Relaxed surfaces of VGe2O6 (P42/mnm)

Miller indices refer to the conventional cell with roughly a = 4.4 Å, c = 8.7 Å. A slab's termination, or an adsorbate's site, needn't be the most stable one. Unless it was free, the lattice is the bulk crystal's, which may come from another functional.

A (110) slab with OH added as an adsorbate (12 Ge, 1 H, 37 O and 6 V atoms, net moment 3 μB), relaxed in r2SCAN+U with the first 18 atoms held:
56
Lattice="6.2477 0 0 0 8.7434 0 0 0 23.2625" pbc="T T F"
O 6.244 2.992 6.017
O 6.237 5.756 6.017
O 6.241 0.002 6.085
V 6.241 4.374 6.977
O 1.913 7.172 7.049
O 1.912 1.572 7.061
O 4.321 1.576 7.051
O 1.96 4.374 7.108
O 4.275 4.374 7.11
O 4.322 7.176 7.062
Ge 6.241 1.448 7.192
Ge 6.242 7.3 7.192
V 3.117 0.002 7.266
Ge 3.118 2.917 7.381
Ge 3.116 5.832 7.381
O 6.242 0.002 8.497
O 6.241 2.903 8.462
O 6.243 5.846 8.463
O 3.129 0.003 9.165
O 3.128 2.874 9.174
O 3.126 5.875 9.174
V 3.12 4.374 10.344
V 0 0.003 10.364
Ge 3.122 1.406 10.426
O 1.238 1.484 10.373
O 5.008 1.49 10.4
Ge 0.003 2.909 10.368
O 1.224 4.376 10.356
O 5.017 4.373 10.386
Ge 0.002 5.84 10.367
O 1.238 7.264 10.373
Ge 3.123 7.342 10.426
O 5.008 7.259 10.401
O 3.091 2.9 11.57
O 3.091 5.849 11.57
O 3.118 0.003 11.654
O 0.042 0.003 12.275
O 0.038 2.911 12.293
O 0.031 5.837 12.293
Ge 3.118 2.917 13.344
Ge 3.117 5.832 13.344
Ge 6.247 1.447 13.527
Ge 6.247 7.302 13.527
O 4.331 1.572 13.567
O 4.281 4.374 13.622
O 4.331 7.177 13.577
O 1.93 1.548 13.715
O 1.968 4.375 13.668
O 1.929 7.201 13.706
V 3.137 0.003 13.83
V 6.244 4.375 13.775
O 6.178 0.003 14.682
O 6.231 2.979 14.723
O 6.229 5.769 14.723
O 3.55 0.007 15.507
H 4.54 0.001 15.602

A (110) slab with O added as an adsorbate (12 Ge, 37 O and 6 V atoms, net moment 2 μB), relaxed in r2SCAN+U with the first 18 atoms held:
55
Lattice="6.2477 0 0 0 8.7434 0 0 0 23.2625" pbc="T T F"
O 6.244 2.992 6.017
O 6.237 5.756 6.017
O 6.241 0.002 6.085
V 6.241 4.374 6.977
O 1.913 7.172 7.049
O 1.912 1.572 7.061
O 4.321 1.576 7.051
O 1.96 4.374 7.108
O 4.275 4.374 7.11
O 4.322 7.176 7.062
Ge 6.241 1.448 7.192
Ge 6.242 7.3 7.192
V 3.117 0.002 7.266
Ge 3.118 2.917 7.381
Ge 3.116 5.832 7.381
O 6.242 0.002 8.497
O 6.241 2.903 8.462
O 6.243 5.846 8.463
O 3.107 0.002 9.143
O 3.109 2.879 9.182
O 3.107 5.869 9.182
V 6.232 0.003 10.357
Ge 3.11 1.392 10.434
O 1.22 1.494 10.399
O 4.999 1.489 10.371
Ge 6.234 2.906 10.36
O 1.217 4.375 10.404
V 3.113 4.374 10.357
O 5.017 4.373 10.377
Ge 6.233 5.843 10.36
O 1.22 7.255 10.398
O 4.999 7.26 10.371
Ge 3.111 7.356 10.434
O 3.088 0.003 11.622
O 3.149 2.889 11.59
O 3.148 5.859 11.589
O 6.166 0.003 12.277
O 6.217 2.896 12.311
O 6.214 5.854 12.309
Ge 3.206 2.91 13.362
Ge 3.205 5.837 13.361
Ge 6.193 1.459 13.516
Ge 6.191 7.289 13.515
O 2.013 4.375 13.646
O 1.933 1.644 13.689
O 4.33 4.374 13.662
O 1.934 7.106 13.678
O 4.306 1.493 13.783
V 0.071 4.373 13.805
O 4.304 7.252 13.784
V 2.758 0.002 14.119
O 0.405 0.002 14.6
O 0.013 2.983 14.746
O 0.015 5.769 14.743
O 2.982 8.742 15.652

A (110) slab with O2H added as an adsorbate (12 Ge, 1 H, 38 O and 6 V atoms, net moment 3 μB), relaxed in r2SCAN+U with the first 18 atoms held:
57
Lattice="6.2477 0 0 0 8.7434 0 0 0 23.2625" pbc="T T F"
O 6.244 2.992 6.017
O 6.237 5.756 6.017
O 6.241 0.002 6.085
V 6.241 4.374 6.977
O 1.913 7.172 7.049
O 1.912 1.572 7.061
O 4.321 1.576 7.051
O 1.96 4.374 7.108
O 4.275 4.374 7.11
O 4.322 7.176 7.062
Ge 6.241 1.448 7.192
Ge 6.242 7.3 7.192
V 3.117 0.002 7.266
Ge 3.118 2.917 7.381
Ge 3.116 5.832 7.381
O 6.242 0.002 8.497
O 6.241 2.903 8.462
O 6.243 5.846 8.463
O 3.117 0.003 9.168
O 3.117 2.877 9.173
O 3.115 5.872 9.174
V 3.117 4.374 10.35
V 6.241 0.003 10.369
Ge 3.116 1.414 10.417
O 1.234 1.488 10.385
O 4.999 1.488 10.384
Ge 6.241 2.909 10.371
O 1.221 4.376 10.374
O 5.013 4.374 10.374
Ge 6.241 5.841 10.372
O 1.235 7.26 10.385
Ge 3.117 7.335 10.416
O 4.998 7.26 10.385
O 3.117 2.901 11.572
O 3.114 5.851 11.576
O 3.116 0.003 11.652
O 6.242 2.907 12.295
O 6.24 5.841 12.297
O 6.241 8.739 12.257
Ge 3.114 2.912 13.351
Ge 3.116 5.819 13.351
Ge 6.239 1.434 13.54
Ge 6.24 7.304 13.544
O 1.916 1.553 13.632
O 4.316 1.554 13.622
O 1.957 4.367 13.648
O 4.271 4.367 13.652
O 1.922 7.178 13.666
O 4.311 7.18 13.662
V 3.119 8.742 13.731
V 6.239 4.365 13.777
O 6.236 -0.001 14.663
O 6.238 2.973 14.728
O 6.236 5.759 14.728
O 3.142 0.097 15.518
O 3.151 1.351 16.136
H 3.154 1.091 17.069

A (110) slab with O2H added as an adsorbate (12 Ge, 1 H, 38 O and 6 V atoms, net moment 3 μB), relaxed in r2SCAN+U with the first 18 atoms held:
57
Lattice="6.2477 0 0 0 8.7434 0 0 0 23.2625" pbc="T T F"
O 6.244 2.992 6.017
O 6.237 5.756 6.017
O 6.241 0.002 6.085
V 6.241 4.374 6.977
O 1.913 7.172 7.049
O 1.912 1.572 7.061
O 4.321 1.576 7.051
O 1.96 4.374 7.108
O 4.275 4.374 7.11
O 4.322 7.176 7.062
Ge 6.241 1.448 7.192
Ge 6.242 7.3 7.192
V 3.117 0.002 7.266
Ge 3.118 2.917 7.381
Ge 3.116 5.832 7.381
O 6.242 0.002 8.497
O 6.241 2.903 8.462
O 6.243 5.846 8.463
O 3.118 0.003 9.168
O 3.117 2.873 9.174
O 3.116 5.876 9.173
V 3.117 4.375 10.349
V 6.241 0.003 10.364
Ge 3.118 1.41 10.426
O 1.233 1.485 10.388
O 5.002 1.488 10.388
Ge 6.243 2.911 10.366
O 1.219 4.377 10.365
O 5.01 4.373 10.366
Ge 6.241 5.839 10.365
O 1.232 7.265 10.387
Ge 3.119 7.339 10.425
O 5.002 7.263 10.388
O 3.107 2.9 11.573
O 3.109 5.851 11.572
O 3.124 0.002 11.658
O 0 0.006 12.28
O 6.244 2.921 12.284
O 6.235 5.832 12.282
Ge 3.108 2.922 13.353
Ge 3.105 5.834 13.351
Ge 6.229 1.468 13.515
Ge 6.232 7.285 13.509
O 4.318 1.582 13.635
O 1.95 4.378 13.646
O 4.266 4.38 13.639
O 4.316 7.177 13.641
O 1.897 1.571 13.673
O 1.894 7.178 13.661
V 3.098 0.006 13.778
V 6.23 4.377 13.776
O 6.212 0 14.67
O 6.229 2.986 14.725
O 6.227 5.769 14.723
O 3.316 8.726 15.524
H 5.206 8.676 15.699
O 4.376 8.628 16.355

A (110) slab with O2H added as an adsorbate (12 Ge, 1 H, 38 O and 6 V atoms, net moment 3 μB), relaxed in r2SCAN+U with the first 18 atoms held:
57
Lattice="6.2477 0 0 0 8.7434 0 0 0 23.2625" pbc="T T F"
O 6.244 2.992 6.017
O 6.237 5.756 6.017
O 6.241 0.002 6.085
V 6.241 4.374 6.977
O 1.913 7.172 7.049
O 1.912 1.572 7.061
O 4.321 1.576 7.051
O 1.96 4.374 7.108
O 4.275 4.374 7.11
O 4.322 7.176 7.062
Ge 6.241 1.448 7.192
Ge 6.242 7.3 7.192
V 3.117 0.002 7.266
Ge 3.118 2.917 7.381
Ge 3.116 5.832 7.381
O 6.242 0.002 8.497
O 6.241 2.903 8.462
O 6.243 5.846 8.463
O 3.119 0.002 9.168
O 3.119 2.873 9.173
O 3.117 5.875 9.173
V 3.118 4.374 10.348
V 6.243 0.002 10.364
Ge 3.119 1.41 10.425
O 1.234 1.485 10.386
O 5.004 1.487 10.389
Ge 6.243 2.91 10.365
O 1.221 4.375 10.364
O 5.011 4.373 10.367
Ge 6.242 5.838 10.365
O 1.234 7.264 10.386
Ge 3.12 7.339 10.425
O 5.004 7.262 10.389
O 3.11 2.899 11.572
O 3.109 5.849 11.572
O 3.125 0.002 11.658
O 0.004 0.002 12.278
O 6.246 2.918 12.283
O 6.241 5.83 12.284
Ge 3.11 2.918 13.351
Ge 3.11 5.83 13.352
Ge 6.234 1.464 13.513
Ge 6.234 7.284 13.512
O 4.321 1.579 13.636
O 1.954 4.374 13.647
O 4.27 4.374 13.638
O 4.321 7.171 13.641
O 1.899 1.571 13.667
O 1.898 7.175 13.664
V 3.098 0.003 13.778
V 6.233 4.374 13.776
O 6.219 0.002 14.669
O 6.233 2.982 14.725
O 6.229 5.765 14.725
O 3.313 0.005 15.527
H 5.201 8.739 15.706
O 4.377 8.738 16.36

A (110) slab with O2H added as an adsorbate (12 Ge, 1 H, 38 O and 6 V atoms, net moment 3 μB), relaxed in r2SCAN+U with the first 18 atoms held:
57
Lattice="6.2477 0 0 0 8.7434 0 0 0 23.2625" pbc="T T F"
O 6.244 2.992 6.017
O 6.237 5.756 6.017
O 6.241 0.002 6.085
V 6.241 4.374 6.977
O 1.913 7.172 7.049
O 1.912 1.572 7.061
O 4.321 1.576 7.051
O 1.96 4.374 7.108
O 4.275 4.374 7.11
O 4.322 7.176 7.062
Ge 6.241 1.448 7.192
Ge 6.242 7.3 7.192
V 3.117 0.002 7.266
Ge 3.118 2.917 7.381
Ge 3.116 5.832 7.381
O 6.242 0.002 8.497
O 6.241 2.903 8.462
O 6.243 5.846 8.463
O 3.11 0.003 9.155
O 3.111 2.87 9.177
O 3.109 5.879 9.176
V 3.116 4.374 10.348
V 6.236 0.002 10.353
Ge 3.112 1.396 10.443
O 1.22 1.487 10.406
O 5.004 1.482 10.381
Ge 6.233 2.912 10.353
O 1.218 4.371 10.367
O 5.01 4.378 10.352
Ge 6.241 5.836 10.354
O 1.222 7.266 10.4
O 5.008 7.26 10.389
Ge 3.117 7.352 10.439
O 3.122 0 11.643
O 3.141 2.9 11.576
O 3.109 5.852 11.575
O 6.201 0.002 12.33
O 6.196 2.934 12.273
O 6.243 5.813 12.276
Ge 3.099 2.909 13.357
Ge 3.118 5.845 13.354
Ge 6.232 1.501 13.473
Ge 6.233 7.247 13.478
O 1.874 1.573 13.566
O 1.949 4.38 13.635
O 4.349 7.173 13.64
O 4.304 1.56 13.726
O 4.266 4.375 13.653
O 1.896 7.192 13.675
V 6.231 4.375 13.78
V 3.121 -0.001 14.014
O 6.234 0.005 14.725
O 6.242 2.975 14.72
O 6.242 5.765 14.729
H 0.778 0.023 15.327
O 2.41 0.447 15.725
O 3.457 8.252 15.679

A (110) slab (12 Ge, 36 O and 6 V atoms, net moment 4 μB), relaxed in r2SCAN+U with the first 18 atoms held:
54
Lattice="6.2477 0 0 0 8.7434 0 0 0 23.2625" pbc="T T F"
O 6.244 2.992 6.017
O 6.237 5.756 6.017
O 6.241 0.002 6.085
V 6.241 4.374 6.977
O 1.913 7.172 7.049
O 1.912 1.572 7.061
O 4.321 1.576 7.051
O 1.96 4.374 7.108
O 4.275 4.374 7.11
O 4.322 7.176 7.062
Ge 6.241 1.448 7.192
Ge 6.242 7.3 7.192
V 3.117 0.002 7.266
Ge 3.118 2.917 7.381
Ge 3.116 5.832 7.381
O 6.242 0.002 8.497
O 6.241 2.903 8.462
O 6.243 5.846 8.463
O 3.118 0.002 9.158
O 3.118 2.888 9.173
O 3.115 5.86 9.173
V 6.242 0.003 10.381
Ge 3.118 1.437 10.381
O 1.239 1.487 10.38
O 4.998 1.488 10.379
Ge 6.243 2.908 10.381
O 1.224 4.375 10.38
V 3.119 4.374 10.381
O 5.012 4.373 10.381
Ge 6.242 5.841 10.38
O 1.239 7.261 10.38
Ge 3.119 7.312 10.381
O 4.997 7.261 10.38
O 3.118 0.003 11.604
O 3.119 2.888 11.588
O 3.118 5.861 11.588
O 6.242 0.003 12.265
O 6.242 2.902 12.299
O 6.241 5.846 12.299
Ge 3.12 2.916 13.382
Ge 3.117 5.832 13.382
V 3.118 0.003 13.497
Ge 6.242 1.448 13.569
Ge 6.243 7.3 13.569
O 1.916 1.572 13.703
O 4.324 1.578 13.712
O 1.961 4.374 13.651
O 4.277 4.375 13.653
O 1.913 7.171 13.711
O 4.322 7.177 13.704
V 6.243 4.374 13.784
O 6.244 0.003 14.677
O 0.001 2.992 14.743
O 6.24 5.756 14.743
